Relaxed structures from a DFT study of MoOCl4 adsorbed on a free monolayer of MoS2

They can include metastable forms and reference structures, such as a clean host or a free molecule. Learned potentials proposed many of the starting structures, and made any amorphous part.

A slab (Cl4Mo17OS32), relaxed in r2SCAN+rVV10 with the first atom held:
54
Lattice="12.6927 0 0 -6.3464 10.9922 0 0 0 24" pbc="T T F"
S 1.587 0.916 5
S 4.759 0.917 5.005
S 7.93 0.916 5.005
S 11.103 0.916 4.998
S -0.001 3.667 4.999
S 3.173 3.664 5.003
S 6.345 3.663 5.004
S 9.518 3.665 5.002
S -1.587 6.413 5.004
S 1.585 6.414 5.003
S 4.758 6.412 5.003
S 7.932 6.412 5.003
S -3.173 9.16 5.003
S -0.001 9.161 5.006
S 3.17 9.16 5.003
S 6.345 9.159 5
Mo -0.002 1.834 6.551
Mo 3.172 1.833 6.559
Mo 6.345 1.833 6.562
Mo 9.517 1.833 6.557
Mo -1.588 4.581 6.557
Mo 1.586 4.581 6.557
Mo 4.759 4.581 6.558
Mo 7.932 4.581 6.559
Mo -3.174 7.328 6.558
Mo -0.001 7.329 6.56
Mo 3.172 7.329 6.559
Mo 6.345 7.328 6.557
Mo -4.762 10.075 6.555
Mo -1.588 10.077 6.56
Mo 1.586 10.077 6.56
Mo 4.759 10.075 6.555
S 1.581 0.915 8.105
S 4.756 0.917 8.117
S 7.934 0.917 8.116
S 11.106 0.916 8.103
S 0 3.666 8.111
S 3.172 3.666 8.114
S 6.345 3.666 8.115
S 9.518 3.665 8.114
S -1.588 6.412 8.115
S 1.586 6.412 8.115
S 4.759 6.413 8.114
S 7.931 6.413 8.114
S -3.176 9.16 8.114
S -0.001 9.161 8.116
S 3.174 9.161 8.114
S 6.345 9.16 8.112
Cl -4.709 10.29 11.336
Cl 4.839 10.313 11.325
Cl 1.663 2.449 11.374
Cl 11.21 2.472 11.353
Mo 0.075 0.879 11.897
O 0.065 0.863 13.547

A slab (Cl4Mo17OS32), relaxed in r2SCAN+rVV10 with the first atom held:
54
Lattice="12.6927 0 0 -6.3464 10.9922 0 0 0 24" pbc="T T F"
S 1.587 0.916 5
S 4.759 0.916 4.988
S 7.933 0.915 4.986
S 11.108 0.915 4.989
S 0 3.665 4.992
S 3.174 3.666 4.992
S 6.347 3.667 4.99
S 9.518 3.667 4.989
S -1.588 6.415 4.994
S 1.587 6.411 4.995
S 4.762 6.416 4.995
S 7.933 6.416 4.996
S -3.178 9.162 4.997
S 0.001 9.158 4.991
S 3.174 9.158 4.992
S 6.352 9.163 4.999
Mo -0.003 1.835 6.549
Mo 3.177 1.835 6.548
Mo 6.348 1.833 6.541
Mo 9.518 1.833 6.541
Mo -1.588 4.581 6.546
Mo 4.762 4.582 6.547
Mo 7.933 4.581 6.548
Mo 0.001 7.328 6.55
Mo -1.586 10.075 6.545
Mo 1.587 10.076 6.545
Mo 4.76 10.076 6.547
Mo 1.587 4.579 6.55
Mo -3.174 7.33 6.552
Mo 3.173 7.328 6.55
Mo 6.348 7.331 6.554
Mo -4.759 10.079 6.56
S 1.588 0.93 8.109
S 4.767 0.913 8.095
S 7.933 0.918 8.098
S 11.098 0.915 8.095
S -0.006 3.666 8.102
S 3.179 3.666 8.102
S 6.347 3.662 8.102
S 9.519 3.663 8.101
S -1.586 6.412 8.105
S 1.587 6.411 8.107
S 4.76 6.412 8.106
S 7.934 6.411 8.108
S -3.168 9.162 8.109
S 0.001 9.161 8.102
S 3.172 9.162 8.103
S 6.344 9.163 8.112
Cl -0.523 1.636 11.327
Cl 3.908 1.871 11.327
Cl 1.575 3.973 11.309
Cl -4.537 10.501 11.445
Mo 1.692 1.755 11.893
O 1.691 1.806 13.543

A slab (Cl4Mo17OS32), relaxed in r2SCAN+rVV10 with the first atom held:
54
Lattice="12.6927 0 0 -6.3464 10.9922 0 0 0 24" pbc="T T F"
S 1.587 0.916 5
S 4.759 0.917 4.99
S 7.935 0.917 4.989
S 11.111 0.922 4.992
S 0 3.66 4.997
S 3.171 3.664 4.987
S 6.35 3.666 4.984
S 9.524 3.667 4.991
S -1.585 6.411 4.994
S 1.583 6.413 4.99
S 4.759 6.416 4.982
S 7.937 6.414 4.987
S -3.172 9.162 4.994
S -0.003 9.162 4.993
S 3.17 9.162 4.986
S 6.349 9.164 4.985
Mo 3.177 1.835 6.549
Mo 6.348 1.836 6.541
Mo 9.52 1.834 6.545
Mo 1.587 4.582 6.545
Mo 4.762 4.583 6.536
Mo 7.934 4.582 6.544
Mo -3.173 7.329 6.547
Mo -0.001 7.33 6.549
Mo 3.173 7.33 6.541
Mo 6.346 7.329 6.538
Mo -1.588 10.08 6.55
Mo 1.585 10.078 6.545
Mo 4.758 10.078 6.539
Mo 0.001 1.832 6.558
Mo -1.585 4.58 6.551
Mo -4.759 10.073 6.55
S 1.595 0.911 8.111
S 4.766 0.926 8.1
S 7.933 0.919 8.099
S 11.1 0.912 8.101
S 0.003 3.667 8.11
S 3.18 3.674 8.092
S 6.346 3.668 8.097
S 9.518 3.665 8.103
S -1.587 6.414 8.105
S 1.589 6.414 8.101
S 4.761 6.413 8.094
S 7.93 6.414 8.099
S -3.173 9.157 8.105
S 0 9.164 8.105
S 3.173 9.161 8.098
S 6.336 9.157 8.091
Cl -5.202 9.488 11.322
Cl -0.078 1.415 11.362
Cl 2.842 2.612 11.397
Cl -2.306 10.695 11.365
Mo 1.976 0.55 11.898
O 1.96 0.522 13.547

A slab (Cl4Mo17OS32), relaxed in r2SCAN+rVV10 with the first atom held:
54
Lattice="12.6927 0 0 -6.3464 10.9922 0 0 0 24" pbc="T T F"
S 1.587 0.916 5
S 4.758 0.917 5.005
S 7.929 0.916 5.002
S 11.103 0.915 4.996
S 0 3.667 4.997
S 3.174 3.663 5.001
S 6.346 3.662 5.003
S 9.518 3.665 5
S -1.586 6.412 5.001
S 1.586 6.414 5.001
S 4.759 6.412 5.001
S 7.933 6.411 5
S -3.172 9.16 5.001
S -0.001 9.161 5.003
S 3.171 9.16 5.001
S 6.347 9.159 4.998
Mo -0.003 1.834 6.55
Mo 3.172 1.833 6.559
Mo 6.345 1.832 6.56
Mo 9.517 1.833 6.554
Mo -1.587 4.58 6.555
Mo 1.587 4.581 6.554
Mo 4.76 4.58 6.557
Mo 7.933 4.58 6.557
Mo -3.173 7.327 6.555
Mo 0 7.328 6.558
Mo 3.173 7.328 6.557
Mo 6.346 7.327 6.555
Mo -4.761 10.074 6.554
Mo -1.588 10.077 6.559
Mo 1.586 10.077 6.558
Mo 4.76 10.075 6.553
S 1.578 0.914 8.106
S 4.756 0.916 8.117
S 7.934 0.917 8.114
S 11.104 0.916 8.101
S 0.002 3.666 8.109
S 3.173 3.667 8.112
S 6.346 3.665 8.114
S 9.52 3.664 8.112
S -1.587 6.411 8.112
S 1.587 6.412 8.112
S 4.76 6.412 8.112
S 7.933 6.412 8.112
S -3.174 9.158 8.11
S 0 9.16 8.114
S 3.175 9.161 8.113
S 6.347 9.158 8.11
Cl -1.263 2.47 11.336
Cl -4.545 10.239 11.34
Cl 5.004 10.314 11.308
Cl 1.883 2.398 11.401
Mo 0.262 0.852 11.894
O 0.234 0.83 13.544
